Relaxed structures from a DFT study of self-trapped holes (a peroxide at charge +2) in amorphous In-Ga-Zn oxide (In:Ga:Zn = 2:1:2)

They can include metastable forms and reference structures, such as a clean host or a free molecule. Learned potentials proposed many of the starting structures, and made any amorphous part.

A periodic cell (Ga14In28O91Zn28, charge +2), relaxed in r2SCAN:
161
Lattice="12.618 0 0 0 12.618 0 0 0 12.618" pbc="T T T"
Zn 5.9 4.295 0.126
In 1.755 9.39 0.102
Ga 6.909 7.267 0.294
In 10.768 7.995 0.718
O 9.533 9.858 0.749
O 4.433 3.209 0.767
O 7.673 3.636 0.775
In 9.485 4.892 0.797
O 11.384 5.914 0.766
O 3.222 7.96 1.024
O 12.334 12.585 0.981
O 5.698 6.024 1.091
Zn 5.311 1.59 1.2
O 12.434 9.36 1.184
O 6.547 8.754 1.314
O 1.374 5.116 1.431
O 7.134 11.552 1.402
Ga 8.284 0.454 1.476
In 4.446 9.594 1.634
In 10.964 11.214 1.583
O 1.82 2.012 1.684
Ga 7.936 9.912 1.698
Zn 2.845 3.675 1.753
O 2.308 10.561 1.996
Zn 12.393 1.604 2.105
Zn 2.505 6.482 2.143
O 6.993 1.509 2.265
Zn 12.27 4.881 2.346
O 11.343 3.167 2.375
O 9.703 0.047 2.516
O 4.431 0.457 2.516
In 2.259 0.057 2.56
Ga 7.607 3.281 2.69
O 10.321 7.681 2.721
O 8.791 4.95 2.755
Zn 6.025 11.996 3.001
O 3.506 5.003 3.142
Zn 5.485 5.501 3.071
In 0.764 9.602 3.116
O 8.477 9.763 3.44
O 5.2 10.154 3.417
O 0.494 0.513 3.646
O 0.695 7.461 3.555
O 2.192 7.715 3.627
O 11.501 10.55 3.581
Ga 9.687 6.238 3.659
O 6.255 3.897 3.798
Zn 10.502 3.353 4.087
O 11.271 5.372 4.097
Zn 8.972 0.625 4.236
Zn 4.466 1.388 4.24
O 8.66 2.567 4.162
O 6.164 6.946 4.245
In 10.272 8.995 4.345
Ga 5.657 8.701 4.441
O 7.292 12.118 4.535
O 3.084 12.532 4.662
Ga 2.878 4.378 4.776
O 1.261 10.25 5.019
Ga 7.962 10.486 5.05
In 12.032 12.072 5.05
O 9.094 7.217 5.119
O 3.26 2.651 5.234
O 1.09 4.482 5.186
In 0.003 6.401 5.362
Zn 3.022 7.414 5.398
In 7.172 3.199 5.646
O 4.202 8.843 5.633
O 10.156 0.255 5.684
O 5.702 1.624 5.708
Ga 7.417 6.745 5.708
O 6.857 9.231 5.72
In 3.195 10.745 5.71
Zn 2.053 1.062 5.785
O 3.625 5.625 5.936
O 11.547 8.248 5.908
O 10.77 3.284 6.035
O 9.475 10.084 6.035
O 8.124 5.025 6.203
Zn 6.291 12.474 6.197
O 0.274 1.122 6.492
O 1.502 7.328 6.536
In 0.143 3.362 6.699
O 4.918 11.245 6.809
In 0.601 9.287 6.859
Zn 9.97 1.787 6.996
O 12.002 11.115 7.012
In 10.013 5.063 7.092
Zn 5.122 5.633 7.132
In 4.39 2.531 7.199
O 12.112 5.438 7.232
O 6.369 7.09 7.176
Zn 5.515 9.316 7.164
Zn 9.627 11.606 7.322
O 8.098 2.197 7.374
O 5.949 3.931 7.449
O 7.595 11.969 7.537
O 3.001 0.979 7.624
Zn 2.425 5.787 7.59
In 10.239 8.705 7.616
O 2.275 10.274 7.602
Ga 12.313 0.067 7.978
O 2.873 3.797 8.144
Zn 4.367 12.306 8.315
O 10.532 0.433 8.434
O 10.128 6.787 8.391
Ga 7.443 0.964 8.633
O 5.55 1.23 8.704
O 0.084 2.774 8.672
O 12.243 8.468 8.684
O 9.808 3.896 8.796
In 7.671 3.984 8.835
Ga 12.207 6.535 8.78
O 4.254 6.255 8.869
O 9.38 10.018 8.91
O 6.039 9.199 8.981
Zn 7.542 10.599 9.084
In 1.888 1.922 9.18
O 1.426 6.257 9.154
In 6.141 7.098 9.364
O 0.882 12.581 9.377
In 2.168 10.707 9.579
O 7.739 5.878 9.715
O 8.215 12.507 9.942
In 3.609 4.573 10.035
O 4.071 11.489 10.007
O 7.46 2.384 10.13
Ga 9.984 0.206 10.337
In 11.419 3.405 10.275
O 11.679 5.654 10.358
Ga 2.254 7.316 10.374
O 3.124 8.883 10.365
In 9.622 6.26 10.526
O 3.25 2.521 10.628
Zn 12.118 8.992 10.598
In 5.375 2.141 10.651
O 5.535 4.237 10.812
In 5.145 9.703 10.847
O 11.203 1.423 10.968
Zn 9.342 9.933 11.109
O 7.253 10.315 11.146
O 0.795 10.399 11.132
O 10.743 11.342 11.139
O 10.438 8.231 11.226
O 5.723 7.616 11.447
O 0.632 3.548 11.504
O 9.737 4.116 11.518
O 2.86 5.886 11.482
In 12.615 12.432 11.528
O 0.842 7.678 11.623
Zn 7.176 12.167 11.719
Zn 8.513 2.606 11.782
Zn 3.754 12.317 11.835
O 2.006 0.381 11.907
O 5.498 0.611 12.05
In 0.512 5.547 12.083
Zn 1.853 2.264 12.294
O 8.627 0.782 12.359
Zn 4.252 6.717 12.493
O 4.011 10.449 12.474
O 8.627 6.724 12.61

A periodic cell (Ga14In28O91Zn28, charge +2), relaxed in HSE06:
161
Lattice="12.618 0 0 0 12.618 0 0 0 12.618" pbc="T T T"
In 1.738 9.38 0.113
Zn 5.89 4.291 0.151
Ga 6.895 7.268 0.276
In 10.788 8.004 0.718
O 9.55 9.874 0.748
O 4.44 3.195 0.797
O 7.674 3.647 0.787
In 9.453 4.927 0.774
O 11.37 5.919 0.763
O 12.281 12.575 0.935
O 3.211 7.959 1.017
O 5.684 6.037 1.081
Zn 5.317 1.571 1.218
O 12.446 9.347 1.198
O 6.559 8.76 1.286
O 1.373 5.107 1.419
O 7.132 11.546 1.413
Ga 8.275 0.444 1.485
In 4.453 9.569 1.603
In 10.961 11.215 1.616
O 1.846 1.962 1.685
Ga 7.945 9.911 1.685
Zn 2.844 3.649 1.774
O 2.304 10.565 1.992
Zn 12.42 1.568 2.093
Zn 2.506 6.461 2.141
O 7.009 1.517 2.275
Zn 12.26 4.858 2.329
O 11.4 3.131 2.429
O 9.688 0.028 2.524
In 2.295 0.036 2.617
O 4.444 0.456 2.563
Ga 7.623 3.283 2.699
O 8.842 4.928 2.748
O 10.312 7.688 2.705
Zn 6.016 11.954 3.006
Zn 5.474 5.494 3.078
In 0.773 9.609 3.12
O 3.495 4.979 3.16
O 8.491 9.767 3.423
O 5.188 10.113 3.385
O 0.489 0.432 3.613
Ga 9.704 6.239 3.647
O 0.719 7.488 3.59
O 2.185 7.668 3.629
O 11.508 10.532 3.587
O 6.286 3.912 3.809
Zn 10.505 3.362 4.099
O 11.285 5.386 4.097
Zn 8.941 0.625 4.227
O 8.662 2.57 4.181
O 6.148 6.948 4.248
Zn 4.474 1.401 4.276
In 10.27 8.985 4.337
Ga 5.637 8.695 4.45
O 7.277 12.1 4.543
O 3.081 12.534 4.702
Ga 2.879 4.388 4.809
O 1.3 10.199 5.013
Ga 7.964 10.471 5.027
In 12.007 12.079 5.032
O 9.077 7.227 5.079
O 1.101 4.488 5.245
O 3.274 2.666 5.262
In 12.615 6.398 5.371
Zn 3.007 7.432 5.412
O 4.197 8.855 5.645
O 10.147 0.247 5.661
O 5.715 1.641 5.739
In 7.184 3.211 5.659
Ga 7.42 6.736 5.69
O 6.842 9.245 5.705
In 3.184 10.744 5.741
Zn 2.078 1.082 5.836
O 3.631 5.645 5.944
O 11.532 8.244 5.904
O 9.468 10.073 6.02
O 10.771 3.294 6.057
O 8.149 5.03 6.174
Zn 6.29 12.473 6.204
O 0.277 1.144 6.484
O 1.483 7.329 6.537
In 0.126 3.373 6.728
In 0.59 9.28 6.841
O 4.904 11.257 6.822
Zn 9.962 1.771 6.963
O 12.022 11.119 6.957
In 10 5.057 7.118
Zn 5.13 5.639 7.14
In 4.409 2.55 7.225
O 12.085 5.45 7.234
O 6.394 7.085 7.167
Zn 5.52 9.331 7.16
Zn 9.606 11.596 7.307
O 8.109 2.212 7.391
O 5.974 3.94 7.458
Zn 2.427 5.785 7.595
In 10.234 8.698 7.604
O 2.241 10.277 7.607
O 7.586 11.989 7.553
O 3.013 1.009 7.653
Ga 12.33 0.049 7.941
O 2.911 3.814 8.156
Zn 4.37 12.324 8.329
O 10.553 0.421 8.388
O 10.111 6.798 8.387
Ga 7.442 0.983 8.643
O 5.552 1.245 8.724
O 0.119 2.813 8.695
O 12.226 8.474 8.673
O 9.794 3.931 8.831
Ga 12.202 6.543 8.777
In 7.666 3.986 8.867
O 4.283 6.256 8.875
O 9.374 10.016 8.875
O 6.039 9.197 8.979
O 1.419 6.282 9.143
Zn 7.545 10.607 9.084
In 1.887 1.909 9.205
O 0.879 12.567 9.343
In 6.153 7.11 9.351
In 2.166 10.692 9.579
O 7.735 5.886 9.716
O 8.239 12.535 9.936
In 3.628 4.584 10.033
O 4.057 11.475 10.001
O 7.444 2.393 10.147
Ga 10.019 0.19 10.264
In 11.421 3.408 10.289
O 3.123 8.875 10.348
O 11.673 5.663 10.353
Ga 2.24 7.319 10.377
In 9.623 6.257 10.51
O 3.245 2.545 10.623
Zn 12.105 9.008 10.586
In 5.361 2.147 10.667
O 5.525 4.226 10.834
In 5.137 9.704 10.831
O 11.206 1.413 10.926
Zn 9.346 9.941 11.104
O 7.242 10.341 11.125
O 0.812 10.391 11.137
O 10.771 11.323 11.052
O 10.434 8.231 11.238
O 5.722 7.63 11.43
O 0.596 3.558 11.539
O 9.745 4.113 11.532
O 2.859 5.888 11.463
In 12.605 12.419 11.506
O 0.838 7.673 11.629
Zn 7.181 12.193 11.705
O 1.983 0.404 11.816
Zn 8.519 2.601 11.795
Zn 3.73 12.307 11.823
O 5.475 0.616 12.048
In 0.495 5.552 12.088
Zn 1.836 2.263 12.296
O 8.611 0.783 12.38
Zn 4.247 6.735 12.467
O 4.014 10.439 12.464
O 8.604 6.721 12.581

A periodic cell (Ga14In28O91Zn28, charge +1, net moment 1 μB), relaxed in HSE06:
161
Lattice="12.618 0 0 0 12.618 0 0 0 12.618" pbc="T T T"
In 1.565 9.265 0.057
Zn 5.805 4.298 0.156
Ga 6.821 7.235 0.317
O 4.356 3.144 0.736
O 11.313 5.88 0.749
In 10.752 7.957 0.666
O 7.612 3.66 0.779
In 9.387 4.921 0.752
O 9.518 9.877 0.756
O 2.994 7.932 0.92
O 12.246 12.529 0.887
O 5.586 6.02 1.091
Zn 5.303 1.572 1.237
O 12.369 9.281 1.242
O 6.509 8.726 1.314
O 1.357 5.108 1.441
O 7.135 11.562 1.405
Ga 8.284 0.442 1.51
O 1.848 1.887 1.634
Ga 7.868 9.891 1.666
In 10.964 11.175 1.667
Zn 2.799 3.64 1.796
In 4.223 9.455 1.78
Zn 12.437 1.545 2.031
O 2.222 10.526 2.001
O 7.01 1.527 2.28
Zn 12.248 4.797 2.304
Zn 2.428 6.532 2.324
O 11.396 3.075 2.438
O 9.699 0.015 2.557
O 4.417 0.481 2.599
Ga 7.592 3.303 2.709
O 8.838 4.907 2.748
O 10.291 7.667 2.676
In 2.3 12.598 2.689
Zn 5.955 11.897 2.98
In 0.78 9.431 3.137
O 3.432 4.897 3.171
Zn 5.366 5.544 3.169
O 3.912 7.769 3.382
O 8.508 9.773 3.365
O 5.181 10.155 3.448
O 0.46 0.416 3.562
Ga 9.716 6.218 3.639
O 11.569 10.493 3.602
O 1.225 7.388 3.682
O 6.231 3.89 3.809
Zn 10.528 3.317 4.12
O 11.314 5.377 4.05
Zn 8.848 0.623 4.237
O 8.646 2.581 4.199
Zn 4.462 1.414 4.311
O 6.31 6.847 4.282
In 10.252 8.982 4.292
Ga 5.444 8.509 4.373
O 7.239 12.067 4.538
O 3.06 12.518 4.761
Ga 2.883 4.391 4.864
Ga 7.84 10.377 4.945
Zn 2.816 7.613 4.971
O 1.485 10.001 4.965
In 11.916 12.161 4.963
O 9.171 7.184 5.133
O 3.257 2.652 5.312
O 1.095 4.465 5.257
In 0.056 6.391 5.284
O 6.746 9.136 5.609
O 10.09 0.281 5.655
In 7.139 3.227 5.659
Ga 7.476 6.744 5.721
O 5.691 1.63 5.783
O 3.637 5.776 5.818
O 11.587 8.247 5.81
O 4.147 8.754 5.791
In 3.259 10.705 5.77
Zn 2.088 1.062 5.926
O 9.39 10.049 5.932
O 10.844 3.294 6.07
O 8.169 5.009 6.239
Zn 6.272 12.455 6.205
O 1.58 7.399 6.407
O 0.258 1.154 6.463
In 0.208 3.412 6.82
In 0.6 9.305 6.792
O 12.025 11.118 6.807
O 4.937 11.21 6.882
Zn 9.949 1.818 6.975
Zn 5.12 5.711 7.035
In 10.056 5.059 7.092
O 12.123 5.515 7.206
O 6.468 7.087 7.225
Zn 5.569 9.22 7.173
Zn 9.515 11.581 7.227
In 4.367 2.576 7.271
O 8.081 2.214 7.393
O 5.943 3.983 7.431
Zn 2.524 5.98 7.52
In 10.193 8.676 7.472
O 2.209 10.319 7.615
O 7.549 12.007 7.577
O 2.992 1.004 7.745
Ga 12.292 0.01 7.85
O 2.907 3.95 8.034
O 10.525 0.385 8.328
O 10.117 6.812 8.358
Zn 4.379 12.298 8.37
O 12.157 8.57 8.612
Ga 7.407 0.992 8.659
O 9.38 10.048 8.72
O 5.52 1.252 8.755
O 0.177 2.764 8.759
O 9.831 3.882 8.783
In 7.688 3.996 8.799
O 4.29 6.319 8.808
Ga 12.172 6.614 8.773
O 1.405 6.442 9.025
O 6.027 9.196 9.038
Zn 7.558 10.581 9.104
O 0.762 12.434 9.292
In 1.84 1.697 9.382
In 6.152 7.088 9.385
In 2.134 10.637 9.597
O 7.753 5.867 9.716
In 3.61 4.633 9.921
O 4.022 11.427 10.033
O 8.211 12.532 9.955
O 7.421 2.426 10.126
Ga 10.01 0.117 10.163
In 11.406 3.383 10.288
O 11.659 5.65 10.312
Zn 11.709 9.444 10.343
Ga 2.122 7.326 10.42
In 9.625 6.275 10.494
O 3.028 8.883 10.508
O 3.239 2.634 10.569
In 5.335 2.204 10.682
O 5.485 4.284 10.822
O 11.17 1.338 10.88
In 5.112 9.674 10.928
O 10.742 11.197 10.93
O 0.728 10.399 11.139
O 10.335 8.265 11.204
O 7.24 10.351 11.166
Zn 9.177 9.934 11.329
O 2.802 5.857 11.396
O 5.667 7.599 11.448
O 1.982 0.508 11.528
O 9.729 4.087 11.52
In 12.581 12.423 11.48
O 0.526 3.513 11.6
O 0.717 7.58 11.647
Zn 7.137 12.22 11.742
Zn 8.482 2.591 11.783
Zn 3.712 12.258 11.849
O 5.441 0.647 12.041
In 0.474 5.514 12.117
Zn 1.92 2.317 12.291
O 8.597 0.789 12.402
Zn 4.138 6.711 12.488
O 8.551 6.723 12.593
O 4.152 10.489 12.602
